Relaxed surfaces of Bi2Se3O10 (C2/c)

Miller indices refer to the conventional cell with roughly a = 15.9 Å, b = 7.4 Å, c = 8.0 Å, beta = 112.9°. A slab's termination, or an adsorbate's site, needn't be the most stable one. Unless it was free, the lattice is the bulk crystal's, which may come from another functional.

A (310) slab (12 Bi, 60 O and 18 Se atoms), relaxed in r2SCAN:
90
Lattice="8.0901 0 0 -3.1284 13.5301 0 0 0 25.8802" pbc="T T F"
O 3.772 4.217 6.997
O -0.112 7.208 7.568
O 2.667 9.651 7.65
O 3.264 13.102 7.631
Bi 5.553 5.693 7.702
O 3.958 7.305 7.664
Bi 5.159 1.401 7.876
Se 4.849 12.577 7.997
O 0.698 0.519 8.21
O 6.589 3.643 8.209
O 5.354 9.542 8.208
Se 3.855 8.824 8.342
Se 2.996 4.184 8.494
Se 0.797 11.7 8.644
O 3.279 2.496 8.913
O -0.856 11.496 8.933
O 0.79 13.469 8.919
Se -0.163 7.32 9.182
O 4.269 4.964 9.346
O 6.533 6.438 9.599
O 6.183 1.656 9.728
O 0.527 2.892 9.678
O 4.648 12.079 9.655
Se 6.972 3.22 9.83
O -0.292 8.843 9.819
O 1.135 6.701 9.982
O 3.724 8.695 10
Bi 1.795 1.124 10.112
O 1.548 11.231 10.074
Bi -2.129 10.322 10.38
Bi 2.67 12.723 11.405
Bi 1.939 8.462 11.65
O 0.008 0.966 11.717
O -1.009 11.949 11.681
O 2.424 2.928 11.779
O 3.976 0.858 11.898
O 3.184 6.683 11.958
Se 4.842 6.348 12.119
O 3.858 10.956 12.056
O 5.122 3.309 12.263
O 5.589 7.866 12.292
Se 3.788 2.374 12.511
Se 0.818 5.388 12.75
O -0.187 9.741 12.858
O 1.391 11.788 12.916
O -0.853 5.07 12.964
O 0.725 7.116 13.022
Se -0.28 11.47 13.13
Se -0.121 0.953 13.369
O 6.635 0.018 13.617
O 3.04 8.992 13.588
O 4.77 5.902 13.825
Se 3.787 10.51 13.761
O 5.444 10.175 13.923
O -0.309 2.47 13.983
O 1.243 0.4 14.101
O 3.658 2.362 14.163
O 1.547 4.909 14.199
Bi -1.401 8.396 14.231
Bi 5.958 4.135 14.476
Bi 2.667 6.536 15.5
Bi 1.871 2.204 15.769
O -1.01 5.627 15.806
O 4.904 8.163 15.88
O -0.597 10.157 15.898
Se 4.785 0.108 16.05
O 0.83 8.015 16.062
O 3.139 0.436 16.202
O 5.574 1.672 16.152
O 3.98 4.779 16.226
O 2.096 10.419 16.282
O 4.36 11.894 16.535
Se 0.701 9.538 16.698
O 1.395 5.362 16.947
O 0.387 0.832 16.967
O -0.252 3.388 16.961
Se -0.259 5.158 17.236
Se -2.457 12.674 17.386
Se 4.774 8.034 17.539
O 2.968 2.809 17.67
O 3.274 7.316 17.673
O 2.039 13.214 17.672
Se 3.779 4.281 17.883
Bi 6.598 1.927 18.004
O 5.365 3.755 18.249
O 5.961 7.206 18.231
O 4.67 9.552 18.216
Bi 3.075 11.164 18.178
O 0.65 9.65 18.312
O 4.856 12.641 18.883

A (110) slab (8 Bi, 40 O and 12 Se atoms), relaxed in r2SCAN:
60
Lattice="8.0901 0 0 -3.1284 8.278 0 0 0 28.4242" pbc="T T F"
O 3.843 2.252 7.549
Se 2.927 0.864 7.953
O 1.364 1.336 8.175
O 6.741 1.476 8.87
Se 3.934 8.069 8.977
Bi 4.965 2.772 9.422
O 5.405 5.48 9.388
O -0.121 6.5 9.367
O 2.428 7.452 9.415
O 3.433 1.011 9.683
O -0.69 3.902 9.97
O 2.892 3.857 10.119
Se -1.204 5.464 10.071
O 4.832 8.17 10.455
Bi 0.759 1.945 10.627
Bi 1.019 7.679 11.109
O 5.222 1.457 11.471
Se 2.946 4.456 11.664
O -1.159 5.942 11.662
O 2.707 6.081 11.755
O 1.937 0.694 12.163
O 4.472 4.276 12.278
O -0.524 2.125 12.484
O 1.792 3.642 12.48
Se 5.998 1.799 12.99
Bi 5.114 6.644 13.077
O 6.164 0.171 13.557
Se 1.946 1.168 13.844
O 0.6 6.417 13.939
O 3.623 0.947 14.112
O -1.79 5.232 14.313
O -1.895 8.04 14.485
Se -0.113 5.01 14.581
O 3.76 6.008 14.867
Bi 1.681 7.813 15.348
Se 3.926 4.38 15.434
O 0.042 2.537 15.944
O 2.357 4.054 15.94
O 5.452 1.903 16.146
O -0.104 5.485 16.261
O 7.217 0.097 16.67
O 2.992 0.237 16.762
Se 6.978 1.722 16.76
O 4.701 4.722 16.953
Bi -2.315 6.778 17.315
Bi 1.074 4.233 17.797
O 1.963 6.287 17.969
O 7.031 2.322 18.305
Se 3.038 0.714 18.353
O 2.523 2.277 18.454
O -1.6 5.168 18.742
O 4.519 0.698 19.037
Bi 4.958 3.406 19.002
O 4.367 7.004 19.01
O -1.174 7.957 19.057
Se 2.861 6.387 19.447
O 3.182 4.702 19.554
O 0.469 4.842 20.249
Se -1.094 5.315 20.471
O 6.08 3.926 20.875

A (31-1) slab (12 Bi, 60 O and 18 Se atoms), relaxed in r2SCAN:
90
Lattice="9.6511 0 0 -1.1922 11.0135 0 0 0 27.3174" pbc="T T F"
Se 1.067 4.922 7.41
O 5.405 7.222 7.377
O -0.367 4.074 7.49
O 0.618 6.344 8.271
O 1.302 1.061 8.516
O 2.018 3.985 8.531
Bi 8.009 6.411 8.672
Se 2.938 1.428 8.778
O 8.504 8.614 8.786
O 4.968 3.826 8.939
Se 4.773 7.365 8.856
O 3.416 6.418 9.099
O 2.374 10.911 9.142
O 4.184 8.868 9.222
Bi 9.107 1.969 9.287
O 7.388 10.897 9.476
O 7.553 4.294 9.741
Bi 1.74 8.873 9.764
O 5.98 6.947 9.931
O 6.651 1.893 9.97
Se 6.155 3.461 10.014
Se 8.065 9.499 10.191
O 2.888 2.148 10.365
Bi 3.016 4.51 10.379
O 8.622 6.69 10.736
O -0.008 9.948 10.711
O 0.746 4.692 10.875
O 0.055 1.758 11.42
O 5.479 3.878 11.465
Se 4.193 10.562 11.457
O 1.401 7.147 11.617
O 2.705 9.59 11.607
Se 0.099 5.951 11.778
O 4.837 0.856 12.404
O 4.261 6.545 12.454
O 5.132 9.651 12.535
Bi 2.605 1.053 12.676
Se 8.941 2.028 12.898
O 3.005 3.242 12.899
O 8.246 3.517 12.907
Se 5.849 6.974 12.898
O 7.745 0.951 13.157
O 7.914 9.127 13.375
Bi 2.576 7.591 13.542
O 6.489 5.541 13.562
Bi 5.883 3.422 13.775
O 1.97 5.472 13.756
O 0.544 1.886 13.942
O 0.714 10.063 14.16
Se 2.61 4.04 14.42
O 0.212 7.496 14.41
O 5.454 7.772 14.419
Se -0.482 8.986 14.42
Bi 5.854 9.961 14.641
O 3.327 1.362 14.783
O 4.197 4.469 14.863
O 3.622 10.158 14.913
Se 8.36 5.063 15.54
O 5.754 1.424 15.711
O 7.058 3.866 15.701
Se 4.266 0.452 15.861
O 2.98 7.135 15.852
O 8.404 9.256 15.898
O 7.713 6.321 16.443
O 8.467 1.065 16.607
O -0.163 4.323 16.582
Bi 5.442 6.503 16.939
O 5.571 8.866 16.953
Se 0.393 1.515 17.126
Se 2.304 7.552 17.303
O 1.808 9.121 17.348
O 2.479 4.067 17.386
Bi 6.719 2.141 17.554
O 0.906 6.719 17.576
O 1.071 0.117 17.842
Bi -0.648 9.044 18.03
O 4.275 2.146 18.095
O 6.085 0.103 18.176
O 5.042 4.596 18.218
O 3.491 7.188 18.379
O -0.045 2.4 18.531
Se 3.686 3.648 18.461
Se 5.521 9.586 18.539
Bi 0.45 4.603 18.645
O 6.441 7.029 18.787
O 7.157 9.952 18.802
O 7.841 4.669 19.047
O 8.825 6.94 19.827
O 3.054 3.791 19.941
Se 7.391 6.092 19.908

A (100) slab (8 Bi, 40 O and 12 Se atoms), relaxed in r2SCAN:
60
Lattice="7.5676 0 0 0 8.0901 0 0 0 27.8657" pbc="T T F"
O 1.903 3.664 6.648
O 5.665 7.709 6.648
O 4.362 2.868 7.227
O 3.205 6.913 7.227
Bi 6.063 1.596 7.804
Bi 1.505 5.641 7.804
Se 2.787 2.902 7.877
Se 4.781 6.947 7.877
O 0.125 0.064 8.769
O 7.443 4.109 8.769
O 4.699 0.29 8.864
O 2.869 4.335 8.864
O 5.858 2.449 9.982
O 1.71 6.494 9.982
Se 6.71 3.858 10.227
Se 0.858 7.903 10.227
O 1.818 1.08 10.631
O 5.749 5.125 10.631
O 0.198 3.704 11.473
O 7.37 7.749 11.473
Se 4.326 0.773 12.119
Se 3.242 4.818 12.119
O 2.864 3.164 12.217
O 4.704 7.209 12.217
Bi 1.18 1.934 12.927
Bi 6.387 5.979 12.927
O 5.527 1.54 13.051
O 2.041 5.585 13.051
O 3.037 0.723 13.329
O 4.53 4.768 13.329
O 6.821 3.86 14.536
O 0.746 7.905 14.536
O 1.743 3.044 14.815
O 5.824 7.089 14.815
Bi 4.964 2.649 14.939
Bi 2.603 6.694 14.939
O 6.648 1.42 15.648
O 0.92 5.465 15.648
Se 0.542 3.81 15.747
Se 7.026 7.855 15.747
O 3.981 0.879 16.393
O 3.586 4.924 16.393
O 5.602 3.503 17.235
O 1.965 7.548 17.235
Se 2.926 0.725 17.639
Se 4.642 4.77 17.639
O 2.074 2.134 17.883
O 5.493 6.179 17.883
O 6.653 0.248 19.002
O 0.915 4.293 19.002
O 3.659 0.475 19.097
O 3.908 4.52 19.097
Se 6.571 1.682 19.989
Se 0.997 5.727 19.989
Bi 2.279 2.988 20.062
Bi 5.289 7.033 20.062
O 0.579 1.715 20.639
O 6.989 5.76 20.639
O 5.687 0.919 21.218
O 1.881 4.964 21.218
